Relaxed structures: Fm-3m Al(100) on Cmcm Zr3AlN(001)

12 cells of Al(100) on 5 of Zr3AlN(001), with [05-1] along [510]; the film is strained by +2.5% and −0.4% in the plane and −0.9% along its normal. The learned potential PET-MAD placed the film on the substrate, for up to three pairs of terminations. DFT then relaxed up to 6 Å on each side of the interface, with the rest of the substrate held and the rest of the film rigid, and the same atoms of each slab alone.

The interface (Al87N15Zr45), relaxed in r2SCAN+rVV10:
147
Lattice="-8.4029 -5.7634 0 8.4029 -5.7634 0 0 0 38.4" pbc="T T F"
Zr -3.362 -7.25 7.359
Zr 3.36 -7.25 7.359
Zr -0.001 -7.25 7.359
Zr -1.681 -1.487 7.359
Zr 1.68 -1.487 7.359
N -5.047 -5.873 7.591
N -1.686 -5.873 7.591
N 1.675 -5.873 7.591
N 5.036 -5.873 7.591
N -0.006 -0.11 7.591
Zr -1.684 -10.139 8.043
Zr 1.678 -10.139 8.043
Zr -3.364 -4.376 8.043
Zr -0.003 -4.376 8.043
Zr 3.358 -4.376 8.043
Al -3.359 -8.652 9.862
Al 0.002 -8.652 9.862
Al 3.363 -8.652 9.862
Zr -5.041 -6.316 9.918
Zr -1.68 -6.316 9.918
Zr 1.681 -6.316 9.918
Zr 5.043 -6.316 9.918
Al -1.679 -2.889 9.862
Al 1.682 -2.889 9.862
Zr 0.001 -0.553 9.918
Zr -1.682 -10.065 11.748
Zr 1.68 -10.065 11.748
Zr -3.362 -4.301 11.748
Zr -0.001 -4.301 11.748
Zr 3.36 -4.301 11.748
N -5.042 -5.763 12.134
N -1.681 -5.763 12.134
N 1.681 -5.763 12.134
N 5.042 -5.763 12.134
N 0 0 12.134
Zr -3.361 -7.226 12.516
Zr 0 -7.226 12.516
Zr 3.361 -7.226 12.516
Zr -1.681 -1.463 12.516
Zr 1.681 -1.463 12.516
Zr 0 -11 14.365
Al -1.669 -8.655 14.396
Al 1.669 -8.656 14.397
Zr -1.682 -5.26 14.376
Zr 1.682 -5.26 14.376
Zr -5.053 -5.241 14.367
Zr 5.052 -5.24 14.367
Al -3.36 -2.911 14.37
Al 0 -2.921 14.365
Al 3.359 -2.911 14.371
Zr -1.669 -1.467 16.248
Zr 1.668 -1.467 16.249
Zr -3.378 -7.231 16.291
Zr 0 -7.218 16.338
Zr 3.378 -7.231 16.291
N -5.07 -5.768 16.589
N -1.689 -5.769 16.611
N 1.689 -5.769 16.612
N 5.07 -5.767 16.589
N 0 -0.002 16.599
Zr -3.39 -4.284 16.939
Zr 0.001 -4.289 16.937
Zr 3.391 -4.284 16.943
Zr -1.66 -10.037 16.986
Zr 1.659 -10.036 16.988
Zr -5.152 -6.273 18.803
Zr 5.152 -6.273 18.804
Zr -1.856 -6.15 18.849
Zr 1.859 -6.155 18.85
Zr -0.002 -0.548 18.805
Al -3.362 -8.699 18.918
Al 3.37 -8.703 18.916
Al -1.688 -3.034 18.899
Al 1.685 -3.033 18.9
Al -0.004 -8.547 18.977
Al -1.53 -10.367 20.693
Al 1.524 -10.363 20.684
Al -4.009 -4.638 20.909
Al 3.99 -4.634 20.895
Al -1.479 -1.633 21.143
Al 1.467 -1.632 21.144
Al -4.088 -7.464 21.194
Al 4.071 -7.459 21.192
Al -1.343 -4.593 21.238
Al 1.324 -4.596 21.233
Al -1.361 -7.577 21.265
Al 1.343 -7.575 21.265
Al -2.811 -9.004 23.049
Al 2.795 -9.003 23.047
Al -5.599 -5.995 23.039
Al 5.582 -5.994 23.035
Al -0.008 -0.228 22.983
Al -0.008 -9.026 23.074
Al -2.81 -6.022 23.145
Al 2.795 -6.02 23.142
Al -2.821 -3.158 23.076
Al 2.805 -3.16 23.075
Al -0.007 -3.105 23.11
Al -0.008 -6.062 23.192
Al -1.415 -10.388 25.046
Al 1.399 -10.387 25.046
Al -4.209 -7.481 25.044
Al -1.413 -7.52 25.047
Al 1.398 -7.519 25.046
Al 4.192 -7.48 25.044
Al -1.411 -1.679 25.039
Al 1.395 -1.68 25.04
Al -4.197 -4.596 25.065
Al -1.401 -4.572 25.07
Al 1.385 -4.573 25.071
Al 4.181 -4.596 25.065
Al -2.809 -8.925 27.049
Al -0.008 -8.925 27.049
Al 2.793 -8.925 27.049
Al -5.61 -6.043 27.049
Al -2.809 -6.044 27.049
Al -0.008 -6.043 27.049
Al 2.793 -6.043 27.049
Al 5.594 -6.043 27.049
Al -2.809 -3.162 27.049
Al -0.008 -3.162 27.049
Al 2.793 -3.162 27.049
Al -0.008 -0.28 27.049
Al -1.411 -10.366 29.045
Al 1.389 -10.366 29.045
Al -4.213 -7.484 29.045
Al -1.412 -7.484 29.045
Al 1.389 -7.484 29.045
Al 4.19 -7.484 29.045
Al -4.213 -4.603 29.045
Al -1.411 -4.603 29.045
Al 1.389 -4.603 29.045
Al 4.19 -4.603 29.045
Al -1.411 -1.721 29.045
Al 1.389 -1.721 29.045
Al -2.813 -8.928 31.059
Al -0.012 -8.928 31.059
Al 2.789 -8.928 31.059
Al -5.614 -6.046 31.059
Al -2.813 -6.046 31.059
Al -0.012 -6.046 31.059
Al 2.789 -6.046 31.059
Al 5.59 -6.046 31.059
Al -2.813 -3.164 31.059
Al -0.012 -3.164 31.059
Al 2.789 -3.164 31.059
Al -0.012 -0.283 31.059

The strained slab of Fm-3m Al(100) alone (Al72), relaxed in r2SCAN+rVV10:
72
Lattice="-8.4029 -5.7634 0 8.4029 -5.7634 0 0 0 23.04" pbc="T T F"
Al -1.406 -10.379 6.588
Al 1.394 -10.379 6.588
Al -4.207 -7.497 6.588
Al -1.407 -7.497 6.588
Al 1.394 -7.497 6.588
Al 4.195 -7.497 6.588
Al -4.208 -4.615 6.588
Al -1.407 -4.615 6.588
Al 1.394 -4.615 6.588
Al 4.195 -4.615 6.588
Al -1.406 -1.733 6.588
Al 1.394 -1.733 6.588
Al -2.807 -8.937 8.581
Al -0.006 -8.937 8.581
Al 2.795 -8.937 8.581
Al -5.608 -6.056 8.581
Al -2.807 -6.056 8.581
Al -0.006 -6.056 8.581
Al 2.795 -6.056 8.581
Al 5.596 -6.056 8.581
Al -2.807 -3.174 8.581
Al -0.006 -3.174 8.581
Al 2.795 -3.174 8.581
Al -0.006 -0.292 8.581
Al -1.406 -10.378 10.529
Al 1.395 -10.378 10.529
Al -4.207 -7.497 10.529
Al -1.406 -7.497 10.529
Al 1.395 -7.497 10.529
Al 4.196 -7.497 10.529
Al -4.207 -4.615 10.529
Al -1.406 -4.615 10.529
Al 1.395 -4.615 10.529
Al 4.196 -4.615 10.529
Al -1.406 -1.733 10.529
Al 1.395 -1.733 10.529
Al -2.806 -8.937 12.523
Al -0.006 -8.937 12.523
Al 2.795 -8.937 12.523
Al -5.607 -6.055 12.523
Al -2.806 -6.055 12.523
Al -0.006 -6.055 12.523
Al 2.795 -6.055 12.523
Al 5.596 -6.055 12.523
Al -2.807 -3.174 12.523
Al -0.006 -3.174 12.523
Al 2.795 -3.174 12.523
Al -0.006 -0.292 12.523
Al -1.409 -10.378 14.519
Al 1.392 -10.378 14.519
Al -4.21 -7.496 14.519
Al -1.409 -7.496 14.519
Al 1.392 -7.496 14.519
Al 4.193 -7.496 14.519
Al -4.21 -4.614 14.519
Al -1.409 -4.614 14.519
Al 1.392 -4.614 14.519
Al 4.193 -4.614 14.519
Al -1.409 -1.733 14.519
Al 1.392 -1.733 14.519
Al -2.81 -8.94 16.533
Al -0.009 -8.94 16.533
Al 2.792 -8.94 16.533
Al -5.611 -6.058 16.533
Al -2.81 -6.058 16.533
Al -0.009 -6.058 16.533
Al 2.792 -6.058 16.533
Al 5.593 -6.058 16.533
Al -2.81 -3.176 16.533
Al -0.009 -3.176 16.533
Al 2.792 -3.176 16.533
Al -0.009 -0.294 16.533

The interface (Al87N15Zr45), relaxed in r2SCAN+rVV10:
147
Lattice="-8.4029 -5.7634 0 8.4029 -5.7634 0 0 0 38.4" pbc="T T F"
Al -3.362 -8.665 7.31
Al 0 -8.665 7.31
Al 3.361 -8.665 7.31
Al -1.681 -2.901 7.31
Al 1.68 -2.901 7.31
Zr -5.045 -6.263 7.522
Zr -1.684 -6.263 7.522
Zr 1.677 -6.263 7.522
Zr 5.038 -6.263 7.522
Zr -0.003 -0.499 7.522
Zr -1.683 -10.049 9.253
Zr 1.678 -10.049 9.253
Zr -3.363 -4.286 9.253
Zr -0.002 -4.286 9.253
Zr 3.359 -4.286 9.253
N -5.045 -5.781 9.657
N -1.683 -5.781 9.657
N 1.678 -5.781 9.657
N 5.039 -5.781 9.657
N -0.003 -0.018 9.657
Zr -3.363 -7.239 10.014
Zr -0.002 -7.239 10.014
Zr 3.359 -7.239 10.014
Zr -1.683 -1.475 10.014
Zr 1.678 -1.475 10.014
Zr 0 -10.998 11.864
Al -1.681 -8.679 11.883
Al 1.68 -8.679 11.883
Zr -5.042 -5.234 11.864
Zr -1.681 -5.234 11.864
Zr 1.68 -5.234 11.864
Zr 5.042 -5.234 11.864
Al -3.361 -2.915 11.883
Al 0 -2.915 11.883
Al 3.361 -2.915 11.883
Zr -3.361 -7.226 13.725
Zr 0 -7.226 13.725
Zr 3.361 -7.226 13.725
Zr -1.681 -1.463 13.725
Zr 1.681 -1.463 13.725
N -5.042 -5.763 14.107
N -1.681 -5.763 14.107
N 1.681 -5.763 14.107
N 5.042 -5.763 14.107
N 0 0 14.107
Zr -1.681 -10.058 14.502
Zr 1.679 -10.062 14.502
Zr -3.36 -4.305 14.508
Zr -0.001 -4.305 14.508
Zr 3.362 -4.297 14.502
Zr -5.058 -6.281 16.325
Zr -1.678 -6.311 16.329
Zr 1.696 -6.275 16.327
Al -3.367 -8.678 16.438
Al 0.007 -8.678 16.437
Al 3.366 -8.658 16.404
Zr 5.05 -6.234 16.361
Al -1.679 -2.878 16.395
Al 1.673 -2.897 16.406
Zr -0.01 -0.471 16.361
Zr -3.355 -4.331 18.388
Zr -0.006 -4.331 18.396
Zr 1.685 -10.072 18.477
Zr -1.684 -10.028 18.543
N -5.069 -5.779 18.476
N -1.68 -5.804 18.454
N 1.713 -5.774 18.484
Zr 3.358 -4.303 18.485
N 5.066 -5.758 18.592
N 8.372 -5.757 18.594
Zr -3.425 -7.162 18.927
Zr 0.077 -7.168 18.927
Zr 3.413 -7.23 18.897
Zr -1.686 -1.498 18.905
Zr 1.624 -1.462 18.898
Al 5.164 -5.719 20.769
Al 8.247 -5.711 20.767
Al -3.206 -2.841 21.005
Al -0.199 -2.84 21.009
Al 2.324 -8.653 21.073
Al 2.379 -5.718 21.116
Al 2.653 -2.902 21.083
Al -3.047 -8.818 21.156
Al -0.389 -8.803 21.155
Al -5.808 -5.716 21.151
Al -3.081 -5.634 21.321
Al -0.349 -5.641 21.311
Al -1.709 -1.39 22.914
Al 3.882 -7.169 23.012
Al 1.098 -1.407 23.023
Al -1.711 -10.142 23.107
Al 1.076 -10.105 23.096
Al -4.495 -7.212 23.114
Al -1.712 -7.215 23.141
Al 1.074 -7.207 23.107
Al 1.115 -4.25 23.121
Al 3.903 -4.349 23.097
Al -4.536 -4.241 23.125
Al -1.709 -4.202 23.145
Al 5.289 -5.773 25.036
Al 8.096 -5.771 25.037
Al -3.106 -8.66 25.072
Al -0.316 -8.656 25.072
Al 2.48 -8.615 25.064
Al 2.478 -5.751 25.055
Al -5.899 -5.748 25.056
Al -3.103 -5.725 25.056
Al -0.32 -5.726 25.057
Al 2.501 -2.855 25.065
Al -3.114 -2.812 25.054
Al -0.306 -2.815 25.055
Al -1.711 -10.069 27.049
Al 1.09 -10.07 27.049
Al -4.512 -7.188 27.049
Al -1.711 -7.188 27.049
Al 1.09 -7.188 27.049
Al 3.891 -7.188 27.049
Al -4.512 -4.306 27.049
Al -1.711 -4.306 27.049
Al 1.09 -4.306 27.049
Al 3.891 -4.306 27.049
Al -1.711 -1.424 27.049
Al 1.09 -1.424 27.049
Al -3.114 -8.629 29.046
Al -0.313 -8.629 29.046
Al 2.488 -8.629 29.046
Al -5.915 -5.747 29.046
Al -3.114 -5.747 29.046
Al -0.313 -5.747 29.046
Al 2.488 -5.747 29.046
Al 5.289 -5.747 29.046
Al 8.089 -5.747 29.046
Al -3.114 -2.865 29.046
Al -0.313 -2.865 29.046
Al 2.488 -2.865 29.046
Al -1.714 -10.072 31.06
Al 1.087 -10.072 31.06
Al -4.515 -7.191 31.06
Al -1.714 -7.191 31.06
Al 1.087 -7.191 31.06
Al 3.888 -7.191 31.06
Al -4.515 -4.309 31.06
Al -1.714 -4.309 31.06
Al 1.087 -4.309 31.06
Al 3.888 -4.309 31.06
Al -1.714 -1.427 31.06
Al 1.087 -1.427 31.06
